Relaxed structures from a DFT study of B at the coincidence interface of Rh(111) with Ti-terminated TiN(111)

They can include metastable forms and reference structures, such as a clean host or a free molecule. Learned potentials proposed many of the starting structures, and made any amorphous part.

A slab (BN39Rh96Ti52, net moment 9.1 μB), relaxed in r2SCAN with the first 42 atoms held:
188
Lattice="10.7495 0 0 -5.3747 9.3093 0 0 0 33.36" pbc="T T F"
N -0.822 3.368 12.535
N 2.042 4.051 12.544
N -2.903 5.515 12.544
N -0.008 6.21 12.513
N 2.861 6.926 12.535
N -2.062 8.337 12.535
N 0.837 9.066 12.544
N 9.095 0.505 12.559
N 1.25 1.18 12.559
N 4.157 1.887 12.59
N 7.029 2.67 12.59
N 4.915 4.766 12.59
N 5.756 7.637 12.559
Ti 10.742 0.004 13.714
Ti 2.906 0.68 13.732
Ti 5.868 1.401 13.734
Ti 8.7 2.19 13.732
Ti 0.792 2.842 13.739
Ti 3.639 3.526 13.734
Ti 6.594 4.394 13.734
Ti -1.244 5.057 13.727
Ti 1.609 5.716 13.727
Ti 4.495 6.453 13.732
Ti -3.324 7.202 13.739
Ti -0.388 7.858 13.727
Ti 2.509 8.586 13.739
Rh -0.04 1.537 15.825
Rh -0.008 6.21 15.833
Rh 4.056 8.519 15.825
Rh -4.039 8.576 15.825
Rh 8.003 1.464 15.874
Rh 2.625 1.646 15.874
Rh -1.332 3.81 15.857
Rh 1.386 3.95 15.861
Rh -2.662 6.133 15.861
Rh 5.472 6.212 15.874
Rh 2.733 6.264 15.857
Rh 1.253 8.548 15.861
Rh -1.425 8.557 15.857
Rh 5.28 1.582 15.988
Rh 6.731 3.795 15.988
Rh 4.089 3.945 15.988
Ti 10.741 0.004 6.501
Ti 2.886 0.721 6.504
Ti 5.779 1.437 6.508
Ti 8.673 2.152 6.504
Ti 0.819 2.868 6.503
Ti 3.713 3.585 6.508
Ti 6.606 4.3 6.508
Ti -1.249 5.015 6.503
Ti 1.647 5.734 6.503
Ti 4.54 6.449 6.504
Ti -3.317 7.165 6.503
Ti -0.423 7.883 6.503
Ti 2.472 8.599 6.503
N 4.541 0.244 7.633
N 7.434 0.962 7.633
N -0.42 1.676 7.63
N 2.475 2.389 7.633
N 5.367 3.107 7.636
N 8.26 3.823 7.633
N 0.407 4.538 7.63
N 3.3 5.255 7.633
N 6.191 5.97 7.633
N -1.663 6.687 7.629
N 1.233 7.405 7.63
N 4.125 8.121 7.63
N -3.729 8.834 7.63
Ti 9.088 0.484 8.842
Ti 1.235 1.196 8.842
Ti -0.837 3.347 8.843
Ti 2.059 4.058 8.843
Ti -2.905 5.497 8.843
Ti -0.008 6.21 8.838
Ti 2.886 6.924 8.843
Ti 5.778 7.642 8.842
Ti -2.073 8.36 8.843
Ti 0.823 9.077 8.843
Ti 4.13 1.913 8.851
Ti 7.02 2.633 8.851
Ti 4.952 4.776 8.851
N 10.742 0.004 10.096
N 2.889 0.716 10.098
N 5.783 1.44 10.106
N 8.677 2.158 10.098
N 0.825 2.866 10.093
N 3.715 3.581 10.106
N 6.603 4.301 10.106
N -1.249 5.017 10.088
N 1.647 5.733 10.089
N 4.534 6.449 10.098
N -3.321 7.162 10.093
N -0.421 7.882 10.089
N 2.472 8.604 10.093
Ti -0.411 1.68 11.343
Ti 4.117 8.126 11.343
Ti -3.729 8.825 11.343
Ti 4.551 0.237 11.36
Ti 7.446 0.971 11.36
Ti 2.477 2.375 11.359
Ti 5.367 3.107 11.387
Ti 8.26 3.836 11.36
Ti 0.413 4.54 11.352
Ti 3.289 5.249 11.361
Ti 6.178 5.977 11.359
Ti -1.665 6.681 11.351
Ti 1.229 7.411 11.352
Rh 1.328 0.797 18.114
Rh 6.672 0.758 18.148
Rh 9.389 0.765 18.115
Rh 0.01 3.123 18.122
Rh -1.328 5.418 18.137
Rh 6.75 5.411 18.147
Rh 1.34 5.462 18.141
Rh -2.689 7.74 18.118
Rh -0.033 7.752 18.137
Rh 2.658 7.769 18.119
Rh 5.385 7.762 18.113
Rh 3.984 0.775 18.155
Rh 5.368 3.107 18.191
Rh 8.08 3.075 18.154
Rh 2.681 3.153 18.15
Rh 4.039 5.473 18.154
Rh 5.35 0.003 20.333
Rh 8.051 0.007 20.32
Rh 10.742 0.002 20.308
Rh 1.34 2.33 20.32
Rh 4.019 2.333 20.341
Rh 6.713 2.321 20.342
Rh 9.407 2.318 20.32
Rh 8.064 4.644 20.331
Rh 0.001 4.657 20.325
Rh 2.691 4.676 20.333
Rh 5.377 4.664 20.339
Rh -1.36 6.98 20.321
Rh 1.334 7.001 20.323
Rh 4.029 7.003 20.319
Rh 6.711 6.982 20.317
Rh -2.709 9.307 20.319
Rh 0.003 1.555 22.519
Rh 2.673 1.554 22.522
Rh 5.366 1.555 22.535
Rh 8.065 1.555 22.531
Rh -1.34 3.885 22.517
Rh 1.34 3.884 22.528
Rh 4.022 3.89 22.525
Rh 6.716 3.883 22.533
Rh -2.691 6.21 22.524
Rh -0.006 6.205 22.512
Rh 2.684 6.21 22.517
Rh 5.37 6.215 22.529
Rh -4.038 8.538 22.527
Rh -1.352 8.536 22.525
Rh 1.338 8.535 22.525
Rh 4.028 8.54 22.526
Rh 1.336 0.778 24.708
Rh 4.031 0.782 24.706
Rh 6.713 0.78 24.718
Rh 9.393 0.785 24.708
Rh -0.009 3.104 24.705
Rh 2.684 3.105 24.704
Rh 5.369 3.099 24.706
Rh 8.057 3.098 24.704
Rh -1.35 5.433 24.701
Rh 1.338 5.441 24.702
Rh 4.025 5.438 24.704
Rh 6.712 5.432 24.704
Rh -2.692 7.762 24.704
Rh -0.001 7.765 24.702
Rh 2.673 7.769 24.704
Rh 5.365 7.765 24.708
Rh 0.015 0.004 26.87
Rh 2.669 0.005 26.867
Rh 1.344 2.333 26.859
Rh -1.313 2.35 26.857
Rh 3.998 2.351 26.856
Rh 6.717 2.43 26.919
Rh -2.679 4.675 26.865
Rh 0 4.658 26.855
Rh 2.683 4.659 26.857
Rh 5.362 4.673 26.866
Rh 1.341 6.95 26.853
Rh -4.034 6.986 26.857
Rh -1.353 6.97 26.863
Rh 4.036 6.972 26.868
Rh -0.084 9.266 26.918
Rh 2.768 9.266 26.921
B 6.717 0.783 27.982

A slab (BN39Rh96Ti52, net moment 8.5 μB), relaxed in r2SCAN with the first 42 atoms held:
188
Lattice="10.7495 0 0 -5.3747 9.3093 0 0 0 33.36" pbc="T T F"
N -0.822 3.368 12.535
N 2.042 4.051 12.544
N -2.903 5.515 12.544
N -0.008 6.21 12.513
N 2.861 6.926 12.535
N -2.062 8.337 12.535
N 0.837 9.066 12.544
N 9.095 0.505 12.559
N 1.25 1.18 12.559
N 4.157 1.887 12.59
N 7.029 2.67 12.59
N 4.915 4.766 12.59
N 5.756 7.637 12.559
Ti 10.742 0.004 13.714
Ti 2.906 0.68 13.732
Ti 5.868 1.401 13.734
Ti 8.7 2.19 13.732
Ti 0.792 2.842 13.739
Ti 3.639 3.526 13.734
Ti 6.594 4.394 13.734
Ti -1.244 5.057 13.727
Ti 1.609 5.716 13.727
Ti 4.495 6.453 13.732
Ti -3.324 7.202 13.739
Ti -0.388 7.858 13.727
Ti 2.509 8.586 13.739
Rh -0.04 1.537 15.825
Rh -0.008 6.21 15.833
Rh 4.056 8.519 15.825
Rh -4.039 8.576 15.825
Rh 8.003 1.464 15.874
Rh 2.625 1.646 15.874
Rh -1.332 3.81 15.857
Rh 1.386 3.95 15.861
Rh -2.662 6.133 15.861
Rh 5.472 6.212 15.874
Rh 2.733 6.264 15.857
Rh 1.253 8.548 15.861
Rh -1.425 8.557 15.857
Rh 5.28 1.582 15.988
Rh 6.731 3.795 15.988
Rh 4.089 3.945 15.988
Ti 10.741 0.005 6.501
Ti 2.886 0.721 6.504
Ti 5.779 1.438 6.508
Ti 8.673 2.153 6.504
Ti 0.819 2.868 6.503
Ti 3.713 3.585 6.509
Ti 6.606 4.3 6.509
Ti -1.249 5.016 6.504
Ti 1.647 5.734 6.504
Ti 4.54 6.449 6.505
Ti -3.317 7.165 6.503
Ti -0.423 7.883 6.504
Ti 2.472 8.599 6.503
N 4.541 0.244 7.634
N 7.434 0.962 7.633
N -0.42 1.676 7.63
N 2.475 2.39 7.633
N 5.367 3.107 7.637
N 8.26 3.824 7.634
N 0.407 4.538 7.63
N 3.3 5.255 7.634
N 6.191 5.971 7.633
N -1.663 6.688 7.63
N 1.233 7.406 7.63
N 4.125 8.121 7.63
N -3.729 8.835 7.63
Ti 9.088 0.484 8.842
Ti 1.235 1.196 8.842
Ti -0.837 3.348 8.843
Ti 2.059 4.058 8.843
Ti -2.905 5.497 8.843
Ti -0.008 6.211 8.838
Ti 2.886 6.925 8.843
Ti 5.778 7.642 8.842
Ti -2.073 8.36 8.843
Ti 0.823 9.077 8.843
Ti 4.13 1.913 8.851
Ti 7.02 2.633 8.851
Ti 4.952 4.776 8.851
N 10.742 0.004 10.096
N 2.889 0.716 10.098
N 5.783 1.44 10.106
N 8.677 2.158 10.098
N 0.825 2.866 10.093
N 3.715 3.581 10.106
N 6.603 4.301 10.106
N -1.249 5.017 10.089
N 1.646 5.733 10.089
N 4.534 6.449 10.098
N -3.321 7.162 10.093
N -0.421 7.882 10.089
N 2.472 8.604 10.093
Ti -0.411 1.68 11.343
Ti 4.117 8.126 11.343
Ti -3.729 8.825 11.343
Ti 4.551 0.238 11.36
Ti 7.446 0.971 11.36
Ti 2.477 2.375 11.36
Ti 5.367 3.107 11.387
Ti 8.26 3.836 11.361
Ti 0.413 4.54 11.352
Ti 3.289 5.249 11.36
Ti 6.177 5.977 11.36
Ti -1.665 6.681 11.352
Ti 1.228 7.411 11.352
Rh 1.328 0.795 18.114
Rh 6.673 0.758 18.148
Rh 9.39 0.765 18.115
Rh 0.009 3.122 18.119
Rh 2.682 3.153 18.146
Rh -1.328 5.418 18.137
Rh 6.751 5.41 18.149
Rh 1.34 5.462 18.138
Rh -2.69 7.74 18.119
Rh -0.032 7.751 18.136
Rh 2.662 7.768 18.122
Rh 5.385 7.76 18.117
Rh 3.983 0.774 18.154
Rh 5.368 3.108 18.19
Rh 8.082 3.075 18.155
Rh 4.041 5.474 18.158
Rh -0.004 0.01 20.309
Rh 2.666 0 20.319
Rh 5.348 0.003 20.33
Rh 8.05 0.012 20.318
Rh -1.338 2.323 20.324
Rh 1.341 2.333 20.317
Rh 4.016 2.333 20.339
Rh 6.713 2.322 20.339
Rh -2.68 4.642 20.335
Rh 0.001 4.654 20.326
Rh 2.685 4.669 20.33
Rh 5.38 4.658 20.34
Rh -4.031 6.981 20.318
Rh -1.357 6.978 20.322
Rh 1.328 6.996 20.322
Rh 4.028 7.001 20.326
Rh -0.003 1.553 22.529
Rh 2.678 1.553 22.529
Rh 5.37 1.554 22.532
Rh 8.064 1.553 22.533
Rh -1.343 3.881 22.537
Rh 1.34 3.885 22.527
Rh 4.026 3.885 22.531
Rh 6.718 3.884 22.536
Rh -2.693 6.209 22.527
Rh -0.003 6.21 22.524
Rh 2.69 6.219 22.503
Rh 5.364 6.22 22.51
Rh -4.037 8.537 22.526
Rh -1.352 8.534 22.525
Rh 1.338 8.539 22.521
Rh 4.028 8.534 22.506
Rh 1.332 0.784 24.712
Rh 4.023 0.779 24.697
Rh 6.718 0.782 24.705
Rh 9.401 0.774 24.693
Rh -0.01 3.111 24.721
Rh 2.675 3.11 24.707
Rh 5.375 3.11 24.708
Rh 8.064 3.11 24.723
Rh -1.348 5.426 24.719
Rh 1.344 5.439 24.685
Rh 4.024 5.439 24.7
Rh 6.709 5.438 24.69
Rh -2.695 7.754 24.706
Rh -0.009 7.755 24.705
Rh 2.683 7.762 24.699
Rh 5.365 7.763 24.704
Rh -0.001 0 26.861
Rh 2.685 0.002 26.856
Rh 5.373 0.004 26.854
Rh 8.058 0 26.857
Rh 1.376 2.312 26.871
Rh 4.03 2.33 26.855
Rh 6.685 2.314 26.869
Rh 2.691 4.66 26.855
Rh 5.368 4.661 26.855
Rh -1.345 7.022 26.866
Rh 1.345 6.991 26.854
Rh 4.028 6.987 26.854
Rh 6.711 6.988 26.857
Rh 9.405 2.253 26.966
Rh 0.069 4.699 26.959
Rh 7.993 4.698 26.966
B -1.34 3.884 28.052

A slab (BN39Rh96Ti52, net moment 8.7 μB), relaxed in r2SCAN with the first 42 atoms held:
188
Lattice="10.7495 0 0 -5.3747 9.3093 0 0 0 33.36" pbc="T T F"
N -0.822 3.368 12.535
N 2.042 4.051 12.544
N -2.903 5.515 12.544
N -0.008 6.21 12.513
N 2.861 6.926 12.535
N -2.062 8.337 12.535
N 0.837 9.066 12.544
N 9.095 0.505 12.559
N 1.25 1.18 12.559
N 4.157 1.887 12.59
N 7.029 2.67 12.59
N 4.915 4.766 12.59
N 5.756 7.637 12.559
Ti 10.742 0.004 13.714
Ti 2.906 0.68 13.732
Ti 5.868 1.401 13.734
Ti 8.7 2.19 13.732
Ti 0.792 2.842 13.739
Ti 3.639 3.526 13.734
Ti 6.594 4.394 13.734
Ti -1.244 5.057 13.727
Ti 1.609 5.716 13.727
Ti 4.495 6.453 13.732
Ti -3.324 7.202 13.739
Ti -0.388 7.858 13.727
Ti 2.509 8.586 13.739
Rh -0.04 1.537 15.825
Rh -0.008 6.21 15.833
Rh 4.056 8.519 15.825
Rh -4.039 8.576 15.825
Rh 8.003 1.464 15.874
Rh 2.625 1.646 15.874
Rh -1.332 3.81 15.857
Rh 1.386 3.95 15.861
Rh -2.662 6.133 15.861
Rh 5.472 6.212 15.874
Rh 2.733 6.264 15.857
Rh 1.253 8.548 15.861
Rh -1.425 8.557 15.857
Rh 5.28 1.582 15.988
Rh 6.731 3.795 15.988
Rh 4.089 3.945 15.988
B -0.008 6.211 5.144
Ti 10.741 0.004 6.497
Ti 2.883 0.718 6.506
Ti 5.778 1.426 6.511
Ti 8.679 2.151 6.506
Ti 0.812 2.886 6.49
Ti 3.705 3.592 6.511
Ti 6.617 4.305 6.511
Ti -1.215 5.048 6.471
Ti 1.603 5.747 6.471
Ti 4.539 6.454 6.506
Ti -3.298 7.163 6.49
Ti -0.412 7.837 6.471
Ti 2.461 8.584 6.489
N 4.533 0.259 7.631
N 7.436 0.957 7.626
N -0.417 1.676 7.624
N 2.47 2.391 7.625
N 5.367 3.107 7.631
N 8.251 3.81 7.631
N 0.406 4.542 7.647
N 3.317 5.254 7.631
N 6.194 5.975 7.626
N -1.66 6.687 7.648
N 1.23 7.403 7.647
N 4.124 8.123 7.624
N -3.73 8.833 7.624
Ti 9.085 0.483 8.839
Ti 1.235 1.2 8.839
Ti -0.847 3.343 8.842
Ti 2.068 4.061 8.843
Ti -2.907 5.487 8.844
Ti 2.896 6.917 8.842
Ti 5.781 7.64 8.839
Ti -2.072 8.372 8.843
Ti 0.816 9.083 8.844
Ti 4.125 1.923 8.851
Ti 7.014 2.624 8.851
Ti 4.962 4.775 8.851
Ti -0.008 6.21 8.876
N 10.742 0.004 10.093
N 2.888 0.717 10.097
N 5.78 1.439 10.106
N 8.676 2.155 10.097
N 0.823 2.869 10.088
N 3.716 3.584 10.106
N 6.605 4.3 10.106
N -1.251 5.014 10.091
N 1.65 5.732 10.091
N 4.536 6.45 10.097
N -3.318 7.162 10.088
N -0.423 7.885 10.091
N 2.471 8.602 10.088
Ti -0.41 1.68 11.342
Ti 4.117 8.127 11.342
Ti -3.73 8.824 11.342
Ti 4.552 0.235 11.356
Ti 7.448 0.97 11.359
Ti 2.475 2.373 11.359
Ti 5.367 3.108 11.387
Ti 8.262 3.838 11.356
Ti 0.413 4.537 11.351
Ti 3.287 5.249 11.356
Ti 6.177 5.979 11.359
Ti -1.667 6.683 11.351
Ti 1.23 7.411 11.351
Rh 1.329 0.797 18.115
Rh 6.672 0.76 18.148
Rh 9.39 0.767 18.115
Rh 0.009 3.124 18.119
Rh 2.682 3.155 18.148
Rh -1.328 5.42 18.137
Rh 6.751 5.412 18.149
Rh 1.34 5.464 18.137
Rh -2.689 7.742 18.12
Rh -0.032 7.754 18.137
Rh 2.66 7.77 18.119
Rh 5.386 7.764 18.115
Rh 3.983 0.776 18.155
Rh 5.368 3.109 18.191
Rh 8.081 3.077 18.155
Rh 4.04 5.475 18.155
Rh 2.666 0.002 20.321
Rh 5.35 0.005 20.332
Rh 8.053 0.008 20.319
Rh 10.743 0.007 20.31
Rh -1.338 2.323 20.321
Rh 1.341 2.335 20.319
Rh 4.016 2.338 20.341
Rh 6.713 2.324 20.341
Rh -2.682 4.646 20.332
Rh 0.004 4.658 20.323
Rh 2.689 4.678 20.332
Rh 5.376 4.666 20.341
Rh -1.357 6.981 20.323
Rh 1.335 6.999 20.323
Rh 4.029 7.004 20.321
Rh 6.712 6.985 20.319
Rh -0.002 1.556 22.526
Rh 2.679 1.556 22.529
Rh 5.369 1.557 22.532
Rh 8.063 1.556 22.529
Rh -1.343 3.884 22.525
Rh 1.341 3.887 22.523
Rh 4.026 3.889 22.532
Rh 6.717 3.886 22.532
Rh -2.691 6.213 22.524
Rh -0.004 6.214 22.52
Rh 2.683 6.218 22.525
Rh 5.371 6.219 22.529
Rh -4.038 8.54 22.526
Rh -1.352 8.538 22.525
Rh 1.339 8.541 22.523
Rh 4.028 8.543 22.526
Rh 1.337 0.782 24.71
Rh 4.023 0.782 24.707
Rh 6.713 0.783 24.706
Rh 9.401 0.783 24.71
Rh -0.004 3.11 24.706
Rh 2.68 3.111 24.706
Rh 5.369 3.111 24.708
Rh 8.058 3.11 24.706
Rh -1.349 5.437 24.704
Rh 1.338 5.439 24.704
Rh 4.025 5.44 24.707
Rh 6.713 5.439 24.706
Rh -2.696 7.764 24.706
Rh -0.008 7.765 24.704
Rh 2.68 7.768 24.706
Rh 5.368 7.767 24.71
Rh -0.002 0.008 26.864
Rh 2.686 0.006 26.862
Rh 5.372 0.007 26.86
Rh 8.059 0.009 26.863
Rh -1.344 2.336 26.861
Rh 1.344 2.335 26.863
Rh 4.03 2.334 26.861
Rh 6.717 2.336 26.862
Rh -2.689 4.662 26.86
Rh 0 4.663 26.858
Rh 2.686 4.663 26.86
Rh 5.372 4.662 26.862
Rh -4.034 6.989 26.863
Rh -1.346 6.989 26.858
Rh 1.341 6.99 26.858
Rh 4.028 6.99 26.862

A slab (BN39Rh96Ti52, net moment 8.9 μB), relaxed in r2SCAN with the first 42 atoms held:
188
Lattice="10.7495 0 0 -5.3747 9.3093 0 0 0 33.36" pbc="T T F"
N -0.822 3.368 12.535
N 2.042 4.051 12.544
N -2.903 5.515 12.544
N -0.008 6.21 12.513
N 2.861 6.926 12.535
N -2.062 8.337 12.535
N 0.837 9.066 12.544
N 9.095 0.505 12.559
N 1.25 1.18 12.559
N 4.157 1.887 12.59
N 7.029 2.67 12.59
N 4.915 4.766 12.59
N 5.756 7.637 12.559
Ti 10.742 0.004 13.714
Ti 2.906 0.68 13.732
Ti 5.868 1.401 13.734
Ti 8.7 2.19 13.732
Ti 0.792 2.842 13.739
Ti 3.639 3.526 13.734
Ti 6.594 4.394 13.734
Ti -1.244 5.057 13.727
Ti 1.609 5.716 13.727
Ti 4.495 6.453 13.732
Ti -3.324 7.202 13.739
Ti -0.388 7.858 13.727
Ti 2.509 8.586 13.739
Rh -0.04 1.537 15.825
Rh -0.008 6.21 15.833
Rh 4.056 8.519 15.825
Rh -4.039 8.576 15.825
Rh 8.003 1.464 15.874
Rh 2.625 1.646 15.874
Rh -1.332 3.81 15.857
Rh 1.386 3.95 15.861
Rh -2.662 6.133 15.861
Rh 5.472 6.212 15.874
Rh 2.733 6.264 15.857
Rh 1.253 8.548 15.861
Rh -1.425 8.557 15.857
Rh 5.28 1.582 15.988
Rh 6.731 3.795 15.988
Rh 4.089 3.945 15.988
B 5.366 3.107 5.115
Ti 10.741 0.004 6.484
Ti 2.897 0.733 6.5
Ti 5.771 1.474 6.499
Ti 8.659 2.156 6.5
Ti 0.817 2.87 6.495
Ti 3.75 3.574 6.5
Ti 6.578 4.274 6.499
Ti -1.25 5.018 6.5
Ti 1.645 5.732 6.501
Ti 4.545 6.435 6.5
Ti -3.315 7.166 6.495
Ti -0.421 7.883 6.501
Ti 2.472 8.596 6.495
N 4.529 0.24 7.63
N 7.447 0.964 7.628
N -0.422 1.677 7.616
N 2.47 2.378 7.628
N 8.269 3.815 7.63
N 0.407 4.538 7.626
N 3.303 5.268 7.629
N 6.183 5.981 7.628
N -1.663 6.688 7.625
N 1.233 7.406 7.626
N 4.125 8.119 7.616
N -3.727 8.836 7.616
N 5.367 3.107 7.736
Ti 9.091 0.485 8.833
Ti 1.234 1.194 8.833
Ti -0.833 3.345 8.837
Ti 2.066 4.055 8.83
Ti -2.911 5.493 8.83
Ti -0.008 6.21 8.835
Ti 2.887 6.928 8.837
Ti 5.776 7.644 8.833
Ti -2.076 8.358 8.837
Ti 0.822 9.084 8.83
Ti 4.125 1.907 8.866
Ti 7.028 2.632 8.866
Ti 4.948 4.783 8.866
N 10.742 0.004 10.096
N 2.885 0.713 10.099
N 5.783 1.439 10.112
N 8.681 2.156 10.1
N 0.826 2.865 10.091
N 3.714 3.582 10.112
N 6.604 4.302 10.112
N -1.249 5.016 10.086
N 1.647 5.733 10.086
N 4.534 6.454 10.1
N -3.322 7.161 10.091
N -0.422 7.883 10.086
N 2.472 8.606 10.091
Ti -0.412 1.68 11.339
Ti 0.414 4.539 11.348
Ti -1.666 6.68 11.348
Ti 1.228 7.411 11.348
Ti 4.118 8.126 11.339
Ti -3.729 8.826 11.339
Ti 4.552 0.235 11.36
Ti 7.445 0.968 11.359
Ti 2.475 2.377 11.359
Ti 5.367 3.107 11.389
Ti 8.262 3.838 11.36
Ti 3.287 5.249 11.361
Ti 6.18 5.977 11.359
Rh 1.329 0.796 18.114
Rh 6.672 0.759 18.148
Rh 9.39 0.766 18.114
Rh 0.009 3.123 18.119
Rh 2.682 3.154 18.148
Rh -1.328 5.419 18.137
Rh 6.751 5.411 18.149
Rh 1.34 5.463 18.137
Rh -2.689 7.741 18.119
Rh -0.032 7.752 18.137
Rh 2.66 7.769 18.119
Rh 5.386 7.762 18.114
Rh 3.984 0.775 18.155
Rh 5.368 3.108 18.191
Rh 8.081 3.075 18.154
Rh 4.04 5.474 18.155
Rh 2.666 0 20.321
Rh 5.35 0.003 20.332
Rh 8.053 0.007 20.318
Rh 10.743 0.005 20.309
Rh -1.338 2.321 20.32
Rh 1.341 2.334 20.318
Rh 4.016 2.336 20.34
Rh 6.713 2.323 20.34
Rh 8.067 4.644 20.332
Rh 0.004 4.656 20.323
Rh 2.689 4.676 20.331
Rh 5.376 4.665 20.341
Rh -1.357 6.979 20.323
Rh 1.335 6.997 20.323
Rh 4.029 7.003 20.32
Rh 6.712 6.983 20.319
Rh -0.002 1.554 22.526
Rh 2.679 1.553 22.529
Rh 5.369 1.554 22.532
Rh 8.063 1.554 22.529
Rh -1.343 3.881 22.524
Rh 1.34 3.884 22.523
Rh 4.026 3.886 22.532
Rh 6.717 3.883 22.532
Rh -2.691 6.21 22.524
Rh -0.004 6.211 22.52
Rh 2.683 6.216 22.524
Rh 5.371 6.216 22.529
Rh -4.038 8.538 22.526
Rh -1.352 8.536 22.525
Rh 1.339 8.539 22.523
Rh 4.028 8.541 22.526
Rh 1.337 0.78 24.71
Rh 4.023 0.78 24.706
Rh 6.712 0.78 24.705
Rh 9.401 0.781 24.71
Rh -0.004 3.107 24.706
Rh 2.681 3.108 24.706
Rh 5.369 3.108 24.707
Rh 8.058 3.107 24.706
Rh -1.349 5.434 24.703
Rh 1.338 5.437 24.703
Rh 4.025 5.438 24.706
Rh 6.713 5.436 24.706
Rh -2.695 7.761 24.706
Rh -0.008 7.762 24.703
Rh 2.681 7.765 24.706
Rh 5.368 7.764 24.71
Rh -0.002 0.005 26.864
Rh 2.686 0.003 26.862
Rh 5.372 0.004 26.859
Rh 8.059 0.007 26.862
Rh -1.344 2.333 26.862
Rh 1.344 2.332 26.862
Rh 4.03 2.331 26.861
Rh 6.717 2.333 26.861
Rh -2.689 4.659 26.859
Rh 0 4.66 26.858
Rh 2.685 4.66 26.859
Rh 5.372 4.659 26.861
Rh -4.034 6.986 26.862
Rh -1.346 6.986 26.858
Rh 1.341 6.988 26.858
Rh 4.028 6.988 26.862
